Relaxed surfaces of CaPt5Si12 (C2/m)

Miller indices refer to the conventional cell with roughly a = 6.1 Å, b = 32.5 Å, c = 6.1 Å, beta = 90.1°. A slab's termination, or an adsorbate's site, needn't be the most stable one. Unless it was free, the lattice is the bulk crystal's, which may come from another functional.

A (010) slab (2 Ca, 10 Pt and 24 Si atoms), relaxed in r2SCAN:
36
Lattice="6.0735 0 0 -0.0111 6.0933 0 0 0 29.2398" pbc="T T F"
Si 0.802 2.235 7.666
Si 5.26 3.859 7.666
Si 3.866 0.836 7.773
Si 2.196 5.257 7.773
Pt 0 0 8.08
Pt 3.031 3.047 8.084
Si 1.355 0.023 10.112
Si 3.01 1.689 10.114
Si 3.053 4.405 10.114
Si 4.707 6.07 10.112
Ca -0.006 3.047 10.799
Pt 0 0 12.123
Pt 3.031 3.047 12.122
Si 1.521 1.518 13.298
Si 4.548 1.52 13.307
Si 1.514 4.574 13.307
Si 4.542 4.575 13.298
Pt 3.037 0 14.62
Pt -0.006 3.047 14.62
Si 1.521 1.518 15.942
Si 4.548 1.52 15.933
Si 1.514 4.574 15.933
Si 4.542 4.575 15.942
Pt 0 0 17.117
Pt 3.031 3.047 17.118
Ca -0.006 3.047 18.441
Si 1.355 0.023 19.127
Si 3.01 1.689 19.126
Si 3.053 4.405 19.126
Si 4.707 6.07 19.127
Pt 0 0 21.16
Pt 3.031 3.047 21.156
Si 3.866 0.836 21.467
Si 2.196 5.257 21.467
Si 0.802 2.235 21.574
Si 5.26 3.859 21.574

A (041) slab (6 Ca, 30 Pt and 72 Si atoms), relaxed in r2SCAN with the first 45 atoms held:
108
Lattice="6.0933 0 0 3.0688 20.3091 0 0 0 29.6607" pbc="T T F"
Si 4.582 13.183 11.976
Si 7.597 13.184 11.979
Ca 3.047 16.044 12.202
Si 5.245 2.38 12.377
Pt 6.088 11.228 12.397
Si 6.931 20.075 12.416
Ca 3.036 6.411 12.591
Si 1.5 9.272 12.817
Si 4.578 9.272 12.815
Si 6.087 4.981 13.161
Pt 3.03 2.278 13.296
Pt 6.082 7.404 13.332
Si 3.87 19.222 13.573
Si 0.815 1.427 13.655
Si 6.098 15.905 13.735
Pt 3.041 13.228 13.889
Pt 6.093 18.398 13.959
Si 4.578 11.384 14.391
Si 7.593 11.381 14.391
Si 1.71 3.962 14.548
Si 4.35 3.957 14.554
Si 3.848 0.561 14.802
Pt 3.036 9.411 14.83
Si 8.316 18.262 14.858
Si 4.361 14.861 15.113
Si 7.815 14.865 15.107
Si 1.493 7.439 15.27
Si 4.571 7.442 15.27
Pt 6.071 0.424 15.702
Pt 3.03 5.595 15.771
Si 6.067 2.918 15.925
Si 5.256 17.396 16.005
Si 5.27 19.91 16.088
Pt 6.082 11.419 16.329
Pt 3.041 16.544 16.365
Si 6.078 13.842 16.5
Si 1.493 9.551 16.846
Si 4.571 9.551 16.844
Ca 3.036 12.412 17.069
Si 8.303 19.057 17.245
Pt 6.077 7.595 17.264
Si 6.919 16.442 17.283
Ca 3.024 2.779 17.459
Si 1.489 5.639 17.685
Si 4.567 5.639 17.682
Si 5.177 6.491 7.595
Ca 3.025 9.92 7.876
Si 4.365 12.787 8.102
Si 7.793 12.785 8.111
Si 6.1 8.678 8.16
Pt 6.071 11.075 8.399
Pt 3.036 6.031 8.573
Si 0.934 2.765 8.745
Si 0.792 5.13 8.652
Si 6.118 19.794 9.131
Pt 3.07 1.863 9.296
Pt 3.042 16.611 9.43
Si 4.537 14.742 9.494
Si 7.641 14.74 9.508
Si 1.624 7.652 9.635
Si 4.464 7.631 9.72
Si 3.878 4.184 9.766
Si 5.34 1.697 9.916
Pt 3.036 12.647 10.246
Si 4.362 18.49 10.195
Si 7.834 18.486 10.206
Si 4.713 10.934 10.392
Si 7.455 10.912 10.381
Pt 6.078 4.132 10.848
Pt 3.037 9.19 10.901
Si 6.077 6.56 11.061
Si 2.184 0.762 11.185
Si 2.243 3.413 11.225
Pt 6.086 15.013 11.434
Pt 9.144 20.214 11.482
Si 6.083 17.486 11.593
Si 6.079 1.327 18.061
Pt 6.077 3.786 18.19
Pt 6.089 18.909 18.171
Si 3.834 15.411 18.435
Si 3.882 18.077 18.49
Si 6.084 12.309 18.564
Pt 3.032 9.637 18.743
Pt 6.094 14.715 18.819
Si 1.501 7.805 19.253
Si 4.57 7.833 19.266
Si 1.695 0.317 19.462
Si 4.341 0.313 19.451
Pt 3.038 5.864 19.507
Si 6.834 17.131 19.749
Si 4.419 11.249 19.905
Si 7.727 11.275 19.869
Si 8.295 14.638 19.885
Si 1.414 3.912 20.22
Si 4.64 3.925 20.223
Pt 3.034 2.145 20.274
Pt 3.013 16.959 20.369
Si 3.026 19.333 20.557
Si 5.154 16.077 20.928
Pt 3.073 12.814 21.094
Si 5.315 13.725 21.057
Pt 6.092 7.892 21.193
Si 6.053 10.25 21.356
Si 1.846 6.374 21.665
Si 4.229 6.369 21.653
Pt 6.086 4.98 21.807
Ca 3.021 9.322 21.844
Si 7.054 12.352 22.09

A (130) slab (8 Ca, 40 Pt and 96 Si atoms), relaxed in r2SCAN:
144
Lattice="12.147 0 0 -0.0167 18.6668 0 0 0 25.6459" pbc="T T F"
Si 7.331 14.779 7.716
Si 1.301 14.777 7.752
Pt 3.002 5.326 8.099
Pt 9.324 15.906 8.344
Si 7.411 6.453 8.412
Si 10.744 6.453 8.414
Si 1.053 6.564 8.401
Si 4.94 6.569 8.395
Ca 6.113 9.399 8.404
Ca 12.026 9.407 8.396
Pt 3.243 15.973 8.373
Si 9.182 18.231 8.386
Si 2.162 12.638 8.463
Si 8.236 12.668 8.48
Si 3.105 18.297 8.49
Pt 2.975 8.067 8.944
Si 3.031 10.435 8.915
Si 9.082 10.48 8.907
Si 5.563 15.787 8.922
Si 11.65 15.781 8.917
Pt 9.07 8.093 8.958
Pt 6.18 2.536 9.313
Pt 12.059 2.515 9.257
Si 7.81 4.275 9.334
Si 10.396 4.253 9.316
Pt 0.004 13.309 9.532
Pt 6.061 13.311 9.531
Si 1.595 4.146 9.579
Si 4.462 4.175 9.587
Si 7.49 0.571 9.734
Si 10.859 0.545 9.783
Si 1.337 0.65 9.771
Si 4.834 0.651 9.809
Si 3.717 14.002 9.768
Si 9.807 13.989 9.794
Si 4.709 11.445 10.395
Si 10.793 11.453 10.386
Si 8.462 16.586 10.433
Si 1.332 11.424 10.511
Si 7.378 11.428 10.507
Si 2.394 16.568 10.486
Pt 12.068 5.902 10.571
Pt 6.058 5.957 10.564
Si 1.469 7.82 10.85
Si 4.503 7.863 10.845
Pt 0.125 17.35 10.782
Pt 6.196 17.363 10.789
Si 7.601 7.865 10.892
Si 10.569 7.872 10.866
Si 0.641 14.841 11.214
Si 6.728 14.854 11.197
Si 9.119 1.412 11.332
Si 2.995 1.414 11.352
Pt 6.022 9.665 11.401
Pt 12.12 9.67 11.392
Pt 3.005 3.806 11.572
Pt 9.073 3.84 11.561
Si 10.035 17.728 11.696
Si 3.978 17.793 11.666
Si 9.11 12.238 11.936
Si 3.041 12.24 11.966
Pt 2.91 14.666 12.036
Pt 8.984 14.668 12.032
Ca 6.021 2.698 12.202
Ca 12.079 2.714 12.159
Si 1.492 5.519 12.36
Si 4.522 5.528 12.369
Si 7.609 5.574 12.37
Si 10.554 5.564 12.408
Si 5.081 15.621 12.618
Si 11.15 15.619 12.637
Pt 2.995 7.419 12.789
Pt 9.096 7.499 12.857
Si 0.924 17.965 13.009
Si 6.994 17.964 13.028
Si 1.537 9.354 13.238
Si 4.482 9.344 13.276
Si 7.569 9.389 13.277
Si 10.6 9.399 13.286
Ca 6.071 12.219 13.444
Ca 0.012 12.204 13.487
Pt 3.107 0.25 13.614
Pt 9.182 0.252 13.609
Si 2.981 2.68 13.71
Si 9.051 2.677 13.68
Si 8.097 15.791 13.98
Si 2.04 15.857 13.95
Pt 3.018 11.078 14.085
Pt 9.087 11.111 14.074
Pt 6.07 5.253 14.245
Pt 12.118 5.248 14.254
Si 2.973 13.506 14.314
Si 9.097 13.504 14.294
Si 5.363 0.064 14.449
Si 11.45 0.077 14.432
Si 1.523 7.046 14.78
Si 4.49 7.053 14.754
Si 7.588 7.055 14.801
Si 10.622 7.097 14.796
Pt 5.879 16.222 14.857
Pt 11.95 16.235 14.864
Si 4.713 3.49 15.139
Si 10.759 3.494 15.135
Pt 0.023 9.016 15.075
Pt 6.033 8.961 15.081
Si 3.612 16.999 15.212
Si 9.681 17.017 15.16
Si 1.299 3.465 15.26
Si 7.382 3.472 15.251
Si 7.257 14.266 15.837
Si 2.284 0.929 15.852
Si 8.374 0.916 15.878
Si 4.602 14.346 15.912
Si 10.755 14.267 15.875
Si 1.232 14.373 15.863
Pt 6.03 1.606 16.115
Pt 12.088 1.609 16.114
Si 7.63 10.743 16.059
Si 10.496 10.772 16.067
Si 4.281 10.643 16.312
Si 1.695 10.664 16.33
Pt 5.911 12.382 16.333
Pt 0.033 12.403 16.389
Si 3.009 4.437 16.739
Si 9.06 4.482 16.73
Pt 3.022 6.825 16.688
Pt 9.116 6.851 16.702
Si 0.424 17.803 16.729
Si 6.512 17.798 16.724
Si 3.855 2.25 17.166
Si 9.93 2.28 17.183
Ca 0.065 5.51 17.25
Ca 5.978 5.519 17.242
Si 11.038 8.354 17.244
Si 1.348 8.465 17.232
Si 4.68 8.464 17.234
Si 8.97 15.288 17.156
Si 7.151 8.349 17.25
Si 2.892 15.353 17.26
Pt 8.832 17.612 17.273
Pt 2.751 17.678 17.302
Pt 9.089 9.592 17.547
Si 4.761 0.138 17.93
Si 10.79 0.14 17.894

A (171) slab (8 Ca, 40 Pt and 96 Si atoms), relaxed in r2SCAN with the first 51 atoms held:
144
Lattice="8.6111 0 0 2.1037 22.1623 0 0 0 27.6269" pbc="T T F"
Si 2.206 1.265 11.628
Si 6.517 1.239 11.655
Ca 6.507 4.493 11.711
Si 6.521 9.095 11.68
Pt 4.348 8.109 12.127
Pt 8.653 8.075 12.095
Pt 2.174 17.698 12.211
Pt 6.479 17.691 12.204
Pt 4.32 20.989 12.327
Pt 8.625 20.989 12.327
Pt 4.362 2.118 12.442
Pt 8.667 2.125 12.449
Pt 2.188 11.707 12.526
Pt 6.493 11.742 12.558
Ca 8.639 15.323 12.942
Si 8.626 10.722 12.973
Si 4.329 18.552 13.026
Si 8.63 18.578 12.998
Si 3.429 4.251 13.141
Si 2.175 7.741 13.145
Si 0.978 4.26 13.15
Si 2.145 21.958 13.219
Si 6.494 21.956 13.222
Si 3.11 13.907 13.288
Si 5.561 13.917 13.296
Si 3.198 9.942 13.804
Si 5.497 9.926 13.822
Si 5.358 6.974 13.987
Si 7.657 6.957 14.005
Si 5.294 2.983 14.513
Si 7.745 2.993 14.521
Si 2.202 17.104 14.59
Si 6.465 17.106 14.587
Si 8.68 9.158 14.665
Si 1.266 12.64 14.659
Si 7.426 12.649 14.668
Si 2.229 6.178 14.836
Si 4.329 20.485 14.812
Si 8.63 20.51 14.784
Ca 2.216 1.576 14.867
Pt 4.362 5.158 15.251
Pt 8.667 5.192 15.283
Pt 2.188 14.774 15.361
Pt 6.493 14.781 15.367
Pt 4.334 18.073 15.483
Pt 8.639 18.073 15.483
Pt 2.174 21.364 15.598
Pt 6.479 21.371 15.605
Pt 2.202 8.825 15.715
Pt 6.507 8.79 15.682
Ca 4.348 12.406 16.098
Si 5.276 12.96 7.522
Si 7.608 12.951 7.74
Si 4.327 15.108 7.951
Si 5.309 8.973 8.182
Si 7.683 9.013 8.284
Si 8.658 14.965 8.4
Si 0.089 0.698 8.457
Si 4.32 0.699 8.453
Si 2.165 12.137 8.524
Si 6.507 4.058 8.67
Si 7.444 18.549 8.652
Si 9.765 18.545 8.656
Si 2.207 4.201 8.811
Pt 4.315 11.101 8.844
Pt 8.627 11.136 9.021
Ca 2.225 7.571 9.121
Pt 6.51 1.646 9.226
Pt 2.206 1.803 9.217
Pt 2.204 20.577 9.21
Pt 6.402 20.582 9.205
Pt 2.235 14.559 9.309
Pt 4.389 5.008 9.441
Pt 8.628 5.001 9.426
Pt 6.431 14.629 9.411
Ca 4.332 17.967 9.651
Si 6.431 10.465 9.823
Si 4.311 13.432 9.76
Si 8.607 21.357 9.806
Si 4.301 21.519 9.848
Si 5.303 7.182 9.92
Si 7.708 7.164 9.922
Si 4.372 2.681 10.078
Si 8.646 2.678 10.082
Si 9.863 16.701 10.14
Si 7.483 16.709 10.158
Si 7.469 12.826 10.588
Si 9.76 12.911 10.7
Si 1.063 9.961 10.835
Si 3.402 9.973 10.827
Si 0.978 5.917 11.402
Si 3.429 5.928 11.415
Si 3.088 15.553 11.471
Si 5.539 15.569 11.5
Si 2.166 19.99 11.5
Si 6.477 19.995 11.497
Si 4.364 12.126 11.637
Si 4.321 7.692 16.076
Si 8.645 15.614 16.197
Si 4.337 15.664 16.155
Si 5.331 1.339 16.328
Si 6.478 4.752 16.33
Si 2.183 19.051 16.314
Si 6.481 19.053 16.318
Si 7.752 1.355 16.35
Si 1.261 10.976 16.41
Si 7.423 10.967 16.397
Si 7.425 6.942 16.999
Si 1.139 6.977 16.99
Si 1.108 4.155 17.209
Si 3.404 4.229 17.237
Si 0.942 0.128 17.697
Si 3.483 0.12 17.693
Si 2.193 14.209 17.724
Si 6.46 14.211 17.727
Si 5.547 9.74 17.846
Si 3.154 9.751 17.852
Si 8.623 17.511 17.953
Si 4.32 17.685 18.002
Ca 8.631 20.942 18.029
Si 4.366 6.612 18.099
Pt 4.387 2.35 18.339
Si 6.527 3.46 18.291
Pt 8.664 2.406 18.384
Pt 2.222 11.898 18.386
Pt 6.47 11.896 18.375
Pt 8.63 15.067 18.606
Pt 4.329 15.24 18.593
Pt 2.107 18.446 18.604
Pt 6.53 18.455 18.609
Ca 8.616 9.312 18.743
Pt 2.171 5.89 18.822
Si 2.212 1.819 18.985
Pt 6.483 5.89 18.957
Si 8.651 12.682 19.036
Si 4.346 12.841 19.148
Si 3.148 20.46 19.192
Si 5.469 20.461 19.197
Si 2.135 16.174 19.348
Si 8.619 4.778 19.403
Si 6.518 16.18 19.355
Si 4.386 4.532 19.565
Si 3.117 8.035 19.606
Si 5.536 8.057 19.683

A (171) slab (8 Ca, 40 Pt and 96 Si atoms), relaxed in r2SCAN:
144
Lattice="8.6111 0 0 2.1037 22.1623 0 0 0 27.4804" pbc="T T F"
Si 5.978 2.584 7.103
Si 3.943 1.884 7.939
Si 5.219 20.496 7.919
Si 7.634 20.585 7.974
Si 8.627 1.694 8.277
Si 4.278 12.377 8.34
Si 8.675 12.389 8.35
Si 6.533 4.63 8.366
Si 5.312 8.104 8.438
Si 7.634 8.122 8.455
Pt 2.13 0.523 8.637
Si 6.436 15.712 8.625
Si 2.123 15.873 8.647
Pt 6.384 0.653 8.798
Ca 2.169 19.211 8.921
Pt 4.253 10.103 9.083
Pt 8.701 10.115 9.085
Pt 6.479 13.298 9.096
Pt 2.171 13.5 9.105
Pt 8.663 4.038 9.242
Pt 4.363 3.967 9.257
Pt 4.31 16.649 9.306
Pt 8.556 16.659 9.287
Si 2.159 2.974 9.494
Si 6.355 21.924 9.502
Ca 2.168 7.663 9.612
Si 6.474 10.857 9.672
Si 5.238 18.815 9.74
Si 7.621 18.828 9.702
Si 2.172 11.053 9.771
Si 5.281 6.212 9.881
Si 7.746 6.245 9.893
Si 4.365 14.343 9.973
Si 8.591 14.354 9.984
Si 5.301 2.192 10.496
Si 7.606 2.315 10.474
Si 3.331 21.665 10.635
Si 9.6 21.652 10.593
Si 0.983 5.073 11.243
Si 3.352 17.593 11.248
Si 9.508 17.591 11.234
Si 3.411 5.05 11.251
Si 2.207 1.635 11.413
Si 4.325 9.501 11.371
Si 8.62 9.515 11.375
Si 2.15 12.924 11.517
Si 6.465 12.914 11.527
Si 6.455 20.935 11.569
Pt 8.573 19.781 11.812
Ca 6.458 16.263 11.85
Pt 4.31 19.786 11.89
Pt 4.36 7.151 11.992
Pt 8.634 7.172 12.007
Pt 6.466 10.502 12.18
Pt 2.173 10.454 12.274
Pt 4.309 13.765 12.322
Pt 8.609 13.785 12.345
Pt 8.603 1.199 12.389
Pt 4.318 1.258 12.497
Ca 6.492 4.744 12.659
Si 6.444 0.13 12.8
Si 2.192 8.011 12.845
Si 6.492 8.078 12.764
Si 2.105 19.387 12.845
Si 3.344 15.897 12.948
Si 0.932 3.438 13.04
Si 9.534 15.924 12.987
Si 3.41 3.472 13.09
Si 4.334 11.474 13.113
Si 8.606 11.479 13.107
Si 3.062 21.517 13.639
Si 5.389 21.568 13.71
Si 5.354 18.667 13.771
Si 7.681 18.718 13.842
Si 4.305 6.598 14.368
Si 8.644 6.593 14.373
Si 5.23 14.601 14.39
Si 7.707 14.635 14.441
Si 7.716 2.148 14.494
Si 5.295 2.175 14.532
Si 6.447 10.062 14.636
Si 8.638 20.848 14.636
Si 2.147 9.995 14.716
Si 2.195 17.943 14.681
Ca 2.148 13.329 14.822
Pt 4.321 16.815 14.984
Pt 8.641 4.287 15.136
Pt 8.647 16.874 15.091
Pt 4.33 4.307 15.159
Pt 6.466 7.619 15.207
Pt 2.174 7.571 15.301
Pt 4.28 10.922 15.489
Pt 8.616 10.901 15.473
Ca 2.181 1.809 15.63
Pt 6.432 20.449 15.591
Pt 2.17 20.454 15.668
Si 4.288 19.299 15.912
Si 6.49 5.149 15.963
Si 2.174 5.159 15.953
Si 4.315 8.571 16.109
Si 8.63 8.558 16.105
Si 6.432 16.437 16.067
Si 5.287 0.479 16.232
Si 7.743 0.481 16.246
Si 5.228 13.023 16.229
Si 7.656 12.999 16.237
Si 7.412 18.57 16.845
Si 9.754 18.583 16.888
Si 9.644 15.757 17.006
Si 3.338 15.881 16.984
Si 4.274 3.729 17.507
Si 8.659 3.718 17.496
Si 9.504 11.828 17.587
Si 3.358 11.861 17.599
Si 6.467 7.019 17.709
Si 5.505 21.42 17.74
Si 2.165 7.215 17.809
Si 3.122 21.407 17.778
Ca 6.471 10.41 17.868
Si 6.48 15.098 17.987
Si 4.388 18.311 17.978
Pt 4.329 1.423 18.175
Pt 8.694 1.414 18.193
Pt 8.587 14.035 18.238
Pt 4.277 14.105 18.224
Pt 6.468 4.573 18.375
Pt 2.16 4.774 18.384
Pt 4.386 7.97 18.397
Pt 8.549 7.958 18.395
Ca 8.574 21.024 18.559
Pt 2.255 17.419 18.683
Si 6.517 2.2 18.834
Pt 6.509 17.55 18.843
Si 2.203 2.361 18.856
Si 1.005 9.95 19.026
Si 3.327 9.968 19.042
Si 4.361 5.696 19.141
Si 8.575 5.683 19.131
Si 2.106 13.443 19.114
Si 8.623 16.378 19.204
Si 4.696 16.188 19.541
Si 3.109 19.649 19.506
Si 5.524 19.739 19.561
Si 2.662 15.489 20.378

A (130) slab (4 Ca, 20 Pt and 48 Si atoms), relaxed in r2SCAN with the first 25 atoms held:
72
Lattice="6.0735 0 0 -0.0167 18.6668 0 0 0 25.538" pbc="T T F"
Si 1.505 7.868 10.864
Si 4.516 7.87 10.864
Si 3.013 1.366 11.237
Si 0.77 14.747 11.281
Pt 3.014 3.791 11.388
Pt 6.046 9.643 11.596
Si 3.799 17.358 11.714
Ca 6.051 2.703 11.999
Si 3.002 12.26 12.107
Si 1.505 5.573 12.152
Si 4.516 5.572 12.154
Pt 3.003 14.735 12.231
Si 5.236 15.552 12.715
Pt 3.009 7.459 12.823
Si 0.765 18.032 12.931
Pt 3.014 0.183 13.415
Si 3.016 2.658 13.538
Si 1.501 9.345 13.492
Si 4.513 9.345 13.494
Ca 6.04 12.215 13.646
Si 2.202 16.227 13.932
Pt 6.046 5.275 14.05
Pt 3.003 11.127 14.257
Si 5.248 0.17 14.365
Si 3.005 13.552 14.409
Si 1.024 14.701 7.725
Pt 3.03 5.381 7.908
Si 4.872 6.744 8.241
Si 1.175 6.732 8.267
Pt 3.094 15.72 8.319
Si 3.053 18.095 8.29
Ca 6.047 9.617 8.503
Si 2.222 12.798 8.606
Pt 3.012 8.197 8.949
Si 3.027 10.559 9.038
Si 5.395 15.728 8.967
Pt 6.067 2.413 9.111
Si 1.619 4.149 9.374
Si 4.438 4.151 9.386
Pt 0.025 13.249 9.639
Si 1.342 0.481 9.655
Si 4.732 0.505 9.707
Si 3.779 13.965 10.001
Pt 6.042 5.933 10.31
Si 2.204 16.624 10.266
Si 4.707 11.443 10.59
Si 1.312 11.408 10.66
Pt 6.044 17.303 10.769
Si 1.647 6.905 14.786
Si 4.373 6.921 14.786
Pt 6.026 16.272 14.882
Si 4.699 3.528 15.035
Si 1.33 3.496 15.136
Pt 6.048 8.611 15.164
Si 3.794 16.989 15.363
Si 2.253 0.956 15.668
Si 1.265 14.379 15.929
Pt 5.998 1.658 16.014
Si 4.694 14.41 15.98
Si 1.438 10.581 16.13
Si 4.54 10.573 16.159
Pt 6.013 12.434 16.476
Si 3.004 4.411 16.694
Si 0.591 17.857 16.682
Pt 3.009 6.809 16.781
Si 3.799 2.176 17.046
Ca 6.063 5.65 17.131
Si 1.285 8.485 17.32
Si 4.729 8.472 17.314
Si 2.941 15.441 17.338
Pt 2.879 17.805 17.332
Si 4.938 0.212 17.877

A (17-1) slab (8 Ca, 40 Pt and 96 Si atoms), relaxed in r2SCAN:
144
Lattice="8.5954 0 0 -2.0997 22.181 0 0 0 27.5199" pbc="T T F"
Si 0.712 15.831 7.549
Si 3.037 15.737 7.649
Si 4.895 11.793 7.934
Si -0.072 17.96 8.066
Si 6.348 15.248 8.346
Si -0.001 3.589 8.4
Si 4.207 3.585 8.405
Si 7.243 11.949 8.397
Si 3.123 21.484 8.462
Si 5.434 21.496 8.471
Si 6.392 6.902 8.695
Si 2.071 7.036 8.748
Pt -0.211 13.966 8.819
Pt 4.248 14.077 8.815
Ca 2.132 10.192 8.887
Pt 0.024 1.303 9.103
Pt 4.152 1.294 9.105
Pt 6.405 4.474 9.16
Pt 2.099 4.673 9.183
Pt 2.089 17.538 9.189
Pt 6.487 17.553 9.231
Pt 4.266 7.812 9.395
Pt -0.099 7.865 9.393
Ca -0.012 20.868 9.427
Si 2.046 13.448 9.567
Si 4.306 16.672 9.551
Si 6.385 2.03 9.687
Si 5.174 9.993 9.721
Si 2.091 2.238 9.839
Si 7.58 10.02 9.817
Si 3.087 19.619 9.947
Si 5.473 19.635 9.944
Si -0.088 5.548 10.052
Si 4.293 5.518 10.077
Si 5.174 12.432 10.292
Si 1.133 15.694 10.34
Si -1.144 15.799 10.53
Si -1.184 12.863 10.775
Si 4.359 14.979 11.213
Si 0.904 8.795 11.344
Si 3.301 8.753 11.347
Si -1.185 18.503 11.275
Si 1.214 18.481 11.266
Si -0.036 0.74 11.4
Si 4.211 0.737 11.4
Si 2.083 12.051 11.454
Si 6.37 4.137 11.608
Si 2.089 4.164 11.596
Ca 6.394 7.454 11.91
Pt 4.216 10.927 11.929
Pt -0.062 11.002 11.924
Pt 2.131 20.586 11.999
Pt 6.45 20.588 12.007
Pt 6.377 1.709 12.167
Pt 2.175 14.545 12.248
Pt 2.098 1.718 12.338
Pt -0.074 4.983 12.413
Pt 4.233 4.998 12.443
Pt 6.503 14.64 12.406
Ca 4.3 18.185 12.642
Si 4.289 21.483 12.75
Si 0.047 13.549 12.82
Si -0.006 21.434 12.874
Si 6.39 10.683 12.979
Si -1.166 16.832 13.045
Si 1.267 16.779 12.998
Si 0.882 7.093 13.081
Si -0.109 2.669 13.15
Si 4.29 2.68 13.166
Si 3.293 7.126 13.15
Si 3.174 12.778 13.621
Si 5.483 12.855 13.641
Si 0.9 9.811 13.879
Si 3.209 9.889 13.898
Si 3.091 15.541 14.37
Si 5.501 15.574 14.438
Si 2.094 19.986 14.354
Si 6.492 19.998 14.37
Si 7.549 5.834 14.475
Si 5.116 5.888 14.521
Si -0.007 11.983 14.541
Si 6.389 1.232 14.646
Si 6.336 9.118 14.7
Si 2.094 1.184 14.77
Ca 2.083 4.481 14.878
Pt -0.12 8.026 15.114
Pt 2.15 17.669 15.077
Pt 6.458 17.684 15.106
Pt 4.285 20.949 15.181
Pt 4.208 8.121 15.272
Pt 0.006 20.957 15.353
Pt -0.066 2.079 15.513
Pt 4.253 2.081 15.521
Pt 2.167 11.74 15.591
Pt 6.445 11.665 15.596
Ca -0.011 15.212 15.61
Si 0.013 18.53 15.911
Si 4.295 18.502 15.924
Si 4.301 10.615 16.066
Si 2.172 21.929 16.12
Si 6.419 21.927 16.12
Si 7.569 4.163 16.244
Si 3.082 13.914 16.173
Si 5.479 13.871 16.176
Si 5.17 4.185 16.254
Si 2.024 7.687 16.306
Si 7.567 9.803 16.745
Si 7.527 6.867 16.99
Si 5.25 6.973 17.179
Si 1.21 10.235 17.227
Si 2.09 17.149 17.442
Si 6.471 17.118 17.468
Si 0.911 3.031 17.576
Si 3.297 3.047 17.572
Si -1.196 12.647 17.703
Si 4.293 20.429 17.681
Si 1.21 12.674 17.799
Si -0.002 20.637 17.832
Si 2.077 5.995 17.969
Si 4.337 9.218 17.953
Ca 6.395 1.799 18.092
Pt 6.483 14.801 18.127
Pt 2.117 14.855 18.125
Pt -0.103 5.113 18.289
Pt 4.295 5.128 18.331
Pt 4.285 17.993 18.337
Pt -0.021 18.192 18.36
Pt 2.231 21.372 18.414
Pt 6.359 21.363 18.416
Ca 4.251 12.474 18.633
Pt 2.135 8.589 18.705
Pt 6.594 8.701 18.701
Si 4.312 15.63 18.772
Si -0.009 15.764 18.824
Si 0.95 1.17 19.049
Si 3.26 1.182 19.058
Si -0.859 10.718 19.123
Si 2.177 19.081 19.115
Si 6.384 19.077 19.12
Si 0.036 7.419 19.174
Si 6.456 4.707 19.454
Si 1.489 10.873 19.586
Si 3.346 6.93 19.87
Si 5.672 6.836 19.971

A (131) slab (6 Ca, 30 Pt and 72 Si atoms), relaxed in r2SCAN:
108
Lattice="8.6111 0 0 2.1317 17.5062 0 0 0 26.1002" pbc="T T F"
Si 6.519 7.391 7.357
Si 5.703 5.174 7.566
Si 3.411 5.127 7.787
Si 2.134 16.313 7.765
Si 6.44 16.421 7.914
Si 1.172 2.032 7.995
Si 7.445 2.026 8.005
Ca 2.173 10.792 8.027
Pt 4.242 17.377 8.18
Pt 8.64 17.373 8.183
Si 8.68 4.797 8.437
Si 5.309 9.487 8.597
Si 7.672 9.512 8.627
Pt 4.384 7.279 8.717
Pt 8.585 7.303 8.662
Si 4.332 13.131 8.709
Si 8.598 13.134 8.711
Pt 2.166 14.253 9.097
Pt 6.46 14.298 9.113
Si 2.137 6.527 9.259
Pt 2.175 3.763 9.373
Pt 6.555 3.766 9.463
Si 3.112 1.46 9.639
Si 5.539 1.467 9.65
Si 8.625 15.495 9.649
Si 4.309 15.502 9.656
Pt 4.366 11.14 10.115
Pt 8.612 11.154 10.126
Si 3.405 8.902 10.246
Si 9.57 8.898 10.226
Si 4.336 3.612 10.394
Si 5.316 5.974 10.419
Si 7.619 5.98 10.39
Si 6.485 12.262 10.596
Ca 8.633 0.514 10.734
Si 2.188 12.249 10.66
Si 2.201 5.746 11.466
Si 2.174 14.782 11.535
Si 6.474 14.781 11.534
Si 1.253 3.49 11.637
Si 7.554 3.483 11.64
Ca 6.473 9.05 11.646
Si 3.116 0.612 11.903
Si 5.552 0.595 11.9
Pt 4.325 15.867 12.047
Pt 8.628 15.855 12.035
Si 9.552 8.044 12.467
Si 3.389 8.07 12.489
Si 4.323 11.535 12.516
Si 8.64 11.535 12.525
Pt 8.613 5.728 12.59
Pt 4.321 5.771 12.633
Si 4.373 3.103 12.684
Pt 2.174 12.758 13.05
Pt 6.479 12.758 13.05
Si 6.454 4.908 13.416
Pt 6.506 2.239 13.467
Pt 2.214 2.283 13.51
Si 4.319 13.981 13.576
Si 8.635 13.982 13.585
Si 9.57 17.447 13.611
Si 3.407 17.473 13.633
Pt 8.634 9.649 14.053
Pt 4.331 9.662 14.065
Si 5.275 7.416 14.2
Si 7.711 7.399 14.198
Si 0.962 4.521 14.463
Si 3.273 4.528 14.46
Ca 6.485 16.467 14.454
Si 8.626 2.265 14.635
Si 2.173 10.735 14.566
Si 6.485 10.736 14.566
Ca 2.194 7.497 15.367
Si 2.16 13.268 15.44
Si 6.474 13.255 15.504
Si 3.208 2.031 15.71
Si 5.511 2.037 15.681
Si 6.491 4.399 15.706
Si 3.389 16.619 15.874
Si 9.553 16.615 15.854
Pt 4.347 14.363 15.974
Pt 8.593 14.377 15.985
Si 8.65 10.015 16.444
Si 5.288 6.544 16.45
Si 7.715 6.55 16.461
Si 4.334 10.022 16.452
Pt 4.272 4.244 16.637
Pt 8.652 4.248 16.727
Si 8.69 1.484 16.841
Pt 6.498 11.219 16.988
Pt 2.182 11.264 17.003
Pt 2.242 0.707 17.439
Pt 6.443 0.732 17.383
Si 4.361 12.383 17.389
Si 8.626 12.386 17.391
Si 5.287 16.005 17.474
Si 7.65 16.03 17.503
Si 2.147 3.214 17.663
Pt 4.319 8.144 17.917
Pt 8.717 8.14 17.921
Si 1.044 5.978 18.105
Si 3.382 5.985 18.095
Ca 2.175 14.725 18.073
Si 6.519 9.096 18.186
Si 7.416 2.884 18.313
Si 2.214 9.204 18.336
Si 5.124 2.837 18.534
Si 4.308 0.62 18.743
